Relaxed structures from a DFT study of MoBr4 adsorbed on Mo(110) precovered with 8.0 N per nm²

They can include metastable forms and reference structures, such as a clean host or a free molecule. Learned potentials proposed many of the starting structures, and made any amorphous part.

A slab (Br4Mo65N9), relaxed in rev-vdW-DF2 with the first 32 atoms held:
78
Lattice="10.9074 0 0 -3.6358 10.2836 0 0 0 25" pbc="T T F"
Mo 0 0 6
Mo 2.727 0 6
Mo 5.454 0 6
Mo 8.181 0 6
Mo -0.909 2.571 6
Mo 1.818 2.571 6
Mo 4.545 2.571 6
Mo 7.272 2.571 6
Mo -1.818 5.142 6
Mo 0.909 5.142 6
Mo 3.636 5.142 6
Mo 6.363 5.142 6
Mo -2.727 7.713 6
Mo 0 7.713 6
Mo 2.727 7.713 6
Mo 5.454 7.713 6
Mo 0.909 1.285 8.226
Mo 3.636 1.285 8.226
Mo 6.363 1.285 8.226
Mo 9.089 1.285 8.226
Mo 0 3.856 8.226
Mo 2.727 3.856 8.226
Mo 5.454 3.856 8.226
Mo 8.181 3.856 8.226
Mo -0.909 6.427 8.226
Mo 1.818 6.427 8.226
Mo 4.545 6.427 8.226
Mo 7.272 6.427 8.226
Mo -1.818 8.998 8.226
Mo 0.909 8.998 8.226
Mo 3.636 8.998 8.226
Mo 6.363 8.998 8.226
Mo 8.151 0.019 10.445
Mo 9.975 2.537 10.397
Mo 0.883 5.168 10.379
Mo 2.773 7.736 10.426
Mo -0.893 10.259 10.442
Mo 5.442 0.006 10.463
Mo 1.788 2.565 10.476
Mo 4.491 2.57 10.467
Mo 7.265 2.577 10.47
Mo 3.608 5.141 10.509
Mo 6.343 5.094 10.51
Mo 9.075 5.115 10.524
Mo -2.709 7.695 10.457
Mo 0.024 7.734 10.452
Mo 5.471 7.742 10.472
Mo 7.269 10.267 10.466
Mo 0.844 1.241 12.556
Mo 6.288 1.298 12.631
N 6.353 5.067 12.641
Mo 4.83 6.417 12.617
Mo -0.525 6.518 12.597
Mo 6.419 9.047 12.596
Mo 8.99 1.303 12.726
Mo -0.4 3.701 12.651
Mo 2.325 3.955 12.668
N 8.963 5.012 12.672
Mo 2.116 6.654 12.672
Mo 1.025 9.055 12.677
Mo 5.052 3.607 12.823
Mo 7.634 6.573 12.767
Mo -1.733 9.026 12.835
Mo 3.773 9.032 12.774
Mo 3.425 1.26 12.87
N 0.89 5.188 13.309
Mo 7.77 3.593 13.486
N 3.436 2.937 13.83
N 3.563 7.314 13.79
N 2.333 10.078 13.755
N 7.765 8.12 13.85
N -0.412 9.924 13.88
N -0.265 2.087 13.976
Br 5.296 9.94 14.833
Mo 9.305 2.683 15.191
Br 6.033 3.845 15.346
Br -0.854 4.881 16
Br 8.321 1.94 17.315

A slab (Br4Mo65N9), relaxed in rev-vdW-DF2 with the first 32 atoms held:
78
Lattice="10.9074 0 0 -3.6358 10.2836 0 0 0 25" pbc="T T F"
Mo 0 0 6
Mo 2.727 0 6
Mo 5.454 0 6
Mo 8.181 0 6
Mo -0.909 2.571 6
Mo 1.818 2.571 6
Mo 4.545 2.571 6
Mo 7.272 2.571 6
Mo -1.818 5.142 6
Mo 0.909 5.142 6
Mo 3.636 5.142 6
Mo 6.363 5.142 6
Mo -2.727 7.713 6
Mo 0 7.713 6
Mo 2.727 7.713 6
Mo 5.454 7.713 6
Mo 0.909 1.285 8.226
Mo 3.636 1.285 8.226
Mo 6.363 1.285 8.226
Mo 9.089 1.285 8.226
Mo 0 3.856 8.226
Mo 2.727 3.856 8.226
Mo 5.454 3.856 8.226
Mo 8.181 3.856 8.226
Mo -0.909 6.427 8.226
Mo 1.818 6.427 8.226
Mo 4.545 6.427 8.226
Mo 7.272 6.427 8.226
Mo -1.818 8.998 8.226
Mo 0.909 8.998 8.226
Mo 3.636 8.998 8.226
Mo 6.363 8.998 8.226
Mo 5.445 0.015 10.428
Mo 7.27 2.549 10.398
Mo 9.972 2.561 10.445
Mo 0.019 7.773 10.445
Mo 4.509 10.268 10.403
Mo 2.737 0.007 10.484
Mo 1.787 2.531 10.466
Mo 4.517 2.577 10.464
Mo -1.801 5.107 10.542
Mo 3.652 5.131 10.474
Mo 6.408 5.103 10.485
Mo 0.913 5.173 10.481
Mo -2.705 7.715 10.47
Mo 2.746 7.718 10.486
Mo 5.472 7.726 10.459
Mo -3.627 10.281 10.483
Mo 8.994 1.196 12.644
Mo 6.271 1.252 12.557
Mo 7.841 3.611 12.641
Mo 2.387 3.835 12.599
N 0.919 5.147 12.627
Mo 4.873 6.375 12.599
Mo 6.379 9.039 12.58
Mo 0.731 1.347 12.701
Mo 5.098 3.581 12.742
N -1.815 5.182 12.736
Mo -0.519 6.692 12.661
N 6.389 5.073 12.799
Mo 7.66 6.626 12.765
Mo 2.212 6.659 12.775
Mo 3.754 9.016 12.807
Mo 1.018 9.121 12.754
Mo 3.411 1.287 12.873
Mo -1.803 9.11 12.872
Mo -0.38 3.685 13.034
N 3.654 2.988 13.849
N 3.725 7.296 13.842
N 2.39 10.113 13.793
N 0.746 7.489 13.861
N 7.675 8.182 13.861
N -0.462 9.977 13.903
Mo 9.734 2.252 14.873
Br 5.253 9.986 14.922
Br 1.001 1.12 15.417
Br 7.423 3.259 15.392
Br -0.174 4.521 15.555

A slab (Br4Mo65N9), relaxed in rev-vdW-DF2 with the first 32 atoms held:
78
Lattice="10.9074 0 0 -3.6358 10.2836 0 0 0 25" pbc="T T F"
Mo 0 0 6
Mo 2.727 0 6
Mo 5.454 0 6
Mo 8.181 0 6
Mo -0.909 2.571 6
Mo 1.818 2.571 6
Mo 4.545 2.571 6
Mo 7.272 2.571 6
Mo -1.818 5.142 6
Mo 0.909 5.142 6
Mo 3.636 5.142 6
Mo 6.363 5.142 6
Mo -2.727 7.713 6
Mo 0 7.713 6
Mo 2.727 7.713 6
Mo 5.454 7.713 6
Mo 0.909 1.285 8.226
Mo 3.636 1.285 8.226
Mo 6.363 1.285 8.226
Mo 9.089 1.285 8.226
Mo 0 3.856 8.226
Mo 2.727 3.856 8.226
Mo 5.454 3.856 8.226
Mo 8.181 3.856 8.226
Mo -0.909 6.427 8.226
Mo 1.818 6.427 8.226
Mo 4.545 6.427 8.226
Mo 7.272 6.427 8.226
Mo -1.818 8.998 8.226
Mo 0.909 8.998 8.226
Mo 3.636 8.998 8.226
Mo 6.363 8.998 8.226
Mo 5.462 0.022 10.429
Mo 8.166 0.003 10.424
Mo 7.263 2.567 10.425
Mo 9.973 2.554 10.419
Mo -1.806 5.129 10.442
Mo 0.885 5.157 10.38
Mo 0.003 7.705 10.437
Mo 1.809 2.555 10.498
Mo 4.546 2.59 10.485
Mo 3.61 5.148 10.511
Mo 6.34 5.144 10.476
Mo -2.699 7.698 10.512
Mo 2.738 7.739 10.456
Mo 5.469 7.733 10.478
Mo -0.888 10.264 10.491
Mo 7.273 10.265 10.471
Mo 0.841 1.233 12.638
Mo 8.071 3.921 12.554
Mo -0.731 6.373 12.613
Mo 4.795 6.395 12.605
Mo 6.409 9.025 12.63
Mo 8.963 1.245 12.669
Mo 6.345 1.283 12.675
Mo -0.239 3.638 12.704
Mo 2.457 3.961 12.667
N 6.397 5.114 12.744
Mo 2.075 6.628 12.714
Mo 0.985 9.038 12.718
Mo 3.517 1.254 12.798
Mo 5.184 3.582 12.832
Mo 3.736 9.038 12.752
Mo 7.57 6.683 12.879
Mo -1.747 9.064 12.975
N 0.906 5.133 13.283
N -0.21 7.924 13.739
N 3.623 2.994 13.823
N 3.53 7.309 13.774
N 2.163 10.076 13.788
N 2.189 0.441 13.935
N -0.403 2.083 13.988
N 7.72 8.217 13.992
Mo 8.966 2.854 14.806
Br 5.207 9.936 14.849
Br 6.33 2.654 15.149
Br 8.722 5.465 15.099
Br 9.242 2.781 17.269

A slab (Br4Mo65N9), relaxed in rev-vdW-DF2 with the first 32 atoms held:
78
Lattice="10.9074 0 0 -3.6358 10.2836 0 0 0 25" pbc="T T F"
Mo 0 0 6
Mo 2.727 0 6
Mo 5.454 0 6
Mo 8.181 0 6
Mo -0.909 2.571 6
Mo 1.818 2.571 6
Mo 4.545 2.571 6
Mo 7.272 2.571 6
Mo -1.818 5.142 6
Mo 0.909 5.142 6
Mo 3.636 5.142 6
Mo 6.363 5.142 6
Mo -2.727 7.713 6
Mo 0 7.713 6
Mo 2.727 7.713 6
Mo 5.454 7.713 6
Mo 0.909 1.285 8.226
Mo 3.636 1.285 8.226
Mo 6.363 1.285 8.226
Mo 9.089 1.285 8.226
Mo 0 3.856 8.226
Mo 2.727 3.856 8.226
Mo 5.454 3.856 8.226
Mo 8.181 3.856 8.226
Mo -0.909 6.427 8.226
Mo 1.818 6.427 8.226
Mo 4.545 6.427 8.226
Mo 7.272 6.427 8.226
Mo -1.818 8.998 8.226
Mo 0.909 8.998 8.226
Mo 3.636 8.998 8.226
Mo 6.363 8.998 8.226
Mo 8.142 0.001 10.4
Mo 1.814 2.556 10.427
Mo 4.519 2.563 10.422
Mo 9.979 2.554 10.424
Mo 6.37 5.107 10.396
Mo -0.882 10.28 10.424
Mo 5.456 0.03 10.457
Mo 7.26 2.59 10.519
Mo 3.663 5.132 10.49
Mo 0.88 5.176 10.477
Mo -2.698 7.722 10.457
Mo 2.746 7.717 10.457
Mo 5.481 7.707 10.492
Mo 0.016 7.761 10.488
Mo 7.262 10.266 10.457
Mo 9.042 5.102 10.559
Mo 0.861 1.275 12.523
Mo 6.339 1.295 12.635
Mo 2.4 3.847 12.575
N 0.859 5.104 12.619
Mo 6.341 9.042 12.599
Mo 8.993 1.26 12.655
Mo 5.163 3.729 12.692
N 8.94 5.104 12.71
Mo 4.867 6.37 12.702
Mo -0.592 6.633 12.713
Mo 2.146 6.653 12.743
Mo 0.99 9.108 12.689
Mo 3.687 9.078 12.685
Mo 3.531 1.308 12.773
Mo 7.518 6.567 12.777
Mo -1.804 9.118 12.829
Mo -0.496 3.679 12.891
Mo 7.725 3.671 13.501
N 6.263 5.178 13.596
N 3.723 3.01 13.75
N 3.616 7.371 13.78
N 0.712 7.513 13.836
N 7.725 8.176 13.822
N -0.44 10.031 13.852
N -0.342 1.946 13.952
Br 5.167 9.94 14.872
Br 6.418 2.099 15.211
Mo 9.168 2.471 15.171
Br -0.319 4.556 15.556
Br 8.864 2.274 17.633

A slab (Br4Mo65N9), relaxed in rev-vdW-DF2 with the first 32 atoms held:
78
Lattice="10.9074 0 0 -3.6358 10.2836 0 0 0 25" pbc="T T F"
Mo 0 0 6
Mo 2.727 0 6
Mo 5.454 0 6
Mo 8.181 0 6
Mo -0.909 2.571 6
Mo 1.818 2.571 6
Mo 4.545 2.571 6
Mo 7.272 2.571 6
Mo -1.818 5.142 6
Mo 0.909 5.142 6
Mo 3.636 5.142 6
Mo 6.363 5.142 6
Mo -2.727 7.713 6
Mo 0 7.713 6
Mo 2.727 7.713 6
Mo 5.454 7.713 6
Mo 0.909 1.285 8.226
Mo 3.636 1.285 8.226
Mo 6.363 1.285 8.226
Mo 9.089 1.285 8.226
Mo 0 3.856 8.226
Mo 2.727 3.856 8.226
Mo 5.454 3.856 8.226
Mo 8.181 3.856 8.226
Mo -0.909 6.427 8.226
Mo 1.818 6.427 8.226
Mo 4.545 6.427 8.226
Mo 7.272 6.427 8.226
Mo -1.818 8.998 8.226
Mo 0.909 8.998 8.226
Mo 3.636 8.998 8.226
Mo 6.363 8.998 8.226
Mo 5.473 0.048 10.418
Mo 9.972 2.543 10.405
Mo 7.265 2.572 10.421
Mo -1.811 5.121 10.432
Mo 0.895 5.16 10.387
Mo -0.001 7.709 10.437
Mo 4.532 10.278 10.422
Mo 1.804 2.555 10.51
Mo 4.543 2.602 10.494
Mo 3.601 5.155 10.52
Mo 6.341 5.152 10.475
Mo -2.692 7.696 10.519
Mo 2.724 7.733 10.459
Mo 5.464 7.73 10.491
Mo -0.891 10.264 10.492
Mo 7.278 10.256 10.454
Mo 8.064 3.925 12.548
Mo -0.79 6.181 12.587
Mo 4.717 6.381 12.603
Mo 6.464 9.012 12.631
Mo 0.852 1.158 12.65
Mo 8.983 1.227 12.665
Mo 6.387 1.342 12.687
Mo -0.22 3.585 12.668
Mo 2.452 3.999 12.686
N 6.389 5.136 12.749
Mo 1.096 9.214 12.661
Mo 3.476 1.288 12.799
Mo 5.177 3.608 12.849
Mo 1.907 6.72 12.751
Mo 3.766 9.04 12.76
Mo 7.558 6.698 12.88
Mo -1.573 8.951 13.046
N 0.917 5.079 13.343
N 0.054 7.792 13.522
N 3.618 3.002 13.835
N 3.473 7.317 13.759
N 2.269 10.124 13.821
N 2.192 0.387 13.947
N -0.384 2.045 13.985
N 7.797 8.226 14.003
Mo 8.988 2.832 14.788
Br 5.245 9.905 14.844
Br 8.789 5.459 15.076
Br 6.344 2.679 15.153
Br 9.271 2.759 17.251

A slab (Br4Mo65N9), relaxed in rev-vdW-DF2 with the first 32 atoms held:
78
Lattice="10.9074 0 0 -3.6358 10.2836 0 0 0 25" pbc="T T F"
Mo 0 0 6
Mo 2.727 0 6
Mo 5.454 0 6
Mo 8.181 0 6
Mo -0.909 2.571 6
Mo 1.818 2.571 6
Mo 4.545 2.571 6
Mo 7.272 2.571 6
Mo -1.818 5.142 6
Mo 0.909 5.142 6
Mo 3.636 5.142 6
Mo 6.363 5.142 6
Mo -2.727 7.713 6
Mo 0 7.713 6
Mo 2.727 7.713 6
Mo 5.454 7.713 6
Mo 0.909 1.285 8.226
Mo 3.636 1.285 8.226
Mo 6.363 1.285 8.226
Mo 9.089 1.285 8.226
Mo 0 3.856 8.226
Mo 2.727 3.856 8.226
Mo 5.454 3.856 8.226
Mo 8.181 3.856 8.226
Mo -0.909 6.427 8.226
Mo 1.818 6.427 8.226
Mo 4.545 6.427 8.226
Mo 7.272 6.427 8.226
Mo -1.818 8.998 8.226
Mo 0.909 8.998 8.226
Mo 3.636 8.998 8.226
Mo 6.363 8.998 8.226
Mo 0.034 0.039 10.402
Mo 5.5 0.033 10.424
Mo 4.56 2.565 10.45
Mo 3.601 5.108 10.444
Mo 9.005 5.1 10.436
Mo 0.899 5.15 10.431
Mo -0.008 7.727 10.399
Mo 5.468 7.707 10.394
Mo 1.856 2.561 10.486
Mo 7.272 2.575 10.516
Mo 9.971 2.574 10.48
Mo 6.323 5.147 10.47
Mo -2.708 7.708 10.538
Mo 2.743 7.711 10.526
Mo -0.871 10.25 10.479
Mo 4.571 10.277 10.476
Mo -0.091 3.928 12.505
Mo 6.706 9.115 12.548
Mo -1.217 6.257 12.593
Mo 1.3 9.173 12.643
Mo 9.187 1.2 12.695
Mo 3.756 1.342 12.735
Mo 0.972 1.365 12.68
Mo 4.192 6.238 12.674
Mo 1.504 6.475 12.661
Mo 4.017 8.913 12.717
Mo 6.583 1.323 12.761
Mo 5.418 3.749 12.795
Mo 6.855 6.244 12.757
N -2.711 7.71 12.802
Mo 2.524 3.811 12.912
Mo -1.355 9.155 12.854
Mo 8.295 3.7 13.19
N 0.063 7.734 13.294
N 5.436 7.648 13.362
N 2.779 5.569 13.82
N 2.672 9.88 13.768
N 2.347 0.463 13.853
N 4.072 2.908 13.86
N 6.701 4.721 13.88
N 1.063 3.011 14.004
Mo -0.665 2.547 14.76
Br 6.487 10.209 15.022
Br -1.225 5.137 15.101
Br 7.47 2.131 15.222
Br -0.349 2.542 17.25

A slab (Mo64N9), relaxed in rev-vdW-DF2 with the first 32 atoms held:
73
Lattice="10.9074 0 0 -3.6358 10.2836 0 0 0 25" pbc="T T F"
Mo 0 0 6
Mo 2.727 0 6
Mo 5.454 0 6
Mo 8.181 0 6
Mo -0.909 2.571 6
Mo 1.818 2.571 6
Mo 4.545 2.571 6
Mo 7.272 2.571 6
Mo -1.818 5.142 6
Mo 0.909 5.142 6
Mo 3.636 5.142 6
Mo 6.363 5.142 6
Mo -2.727 7.713 6
Mo 0 7.713 6
Mo 2.727 7.713 6
Mo 5.454 7.713 6
Mo 0.909 1.285 8.226
Mo 3.636 1.285 8.226
Mo 6.363 1.285 8.226
Mo 9.089 1.285 8.226
Mo 0 3.856 8.226
Mo 2.727 3.856 8.226
Mo 5.454 3.856 8.226
Mo 8.181 3.856 8.226
Mo -0.909 6.427 8.226
Mo 1.818 6.427 8.226
Mo 4.545 6.427 8.226
Mo 7.272 6.427 8.226
Mo -1.818 8.998 8.226
Mo 0.909 8.998 8.226
Mo 3.636 8.998 8.226
Mo 6.363 8.998 8.226
Mo 0.06 0.017 10.397
Mo 5.484 0.042 10.433
Mo -0.892 2.552 10.43
Mo 7.244 2.597 10.423
Mo 9.04 5.117 10.385
Mo -0.009 7.712 10.403
Mo 5.455 7.717 10.42
Mo 1.846 2.541 10.504
Mo 4.539 2.588 10.473
Mo 0.886 5.135 10.477
Mo 3.601 5.104 10.456
Mo 6.321 5.18 10.509
Mo 2.733 7.716 10.527
Mo 8.171 7.702 10.542
Mo -0.877 10.248 10.51
Mo 4.585 10.28 10.475
Mo 9.137 1.28 12.544
Mo 6.51 1.268 12.631
Mo 8.2 3.763 12.574
Mo -0.162 3.92 12.57
Mo -1.189 6.335 12.559
Mo 6.656 9.128 12.568
Mo 4.237 6.275 12.678
Mo 1.488 6.485 12.715
Mo 1.262 9.136 12.678
Mo 3.713 1.345 12.764
Mo 0.895 1.377 12.758
N 8.173 7.715 12.798
Mo 4.024 8.939 12.775
Mo 5.424 3.727 12.871
Mo 2.542 3.836 12.874
Mo 6.855 6.226 12.916
Mo -1.374 9.161 12.894
N 0.034 7.727 13.444
N 5.465 7.687 13.448
N 1.063 2.998 13.843
N 2.833 5.582 13.801
N 2.652 9.976 13.756
N 2.303 0.471 13.888
N 4.07 2.907 13.896
N 6.924 4.582 13.878
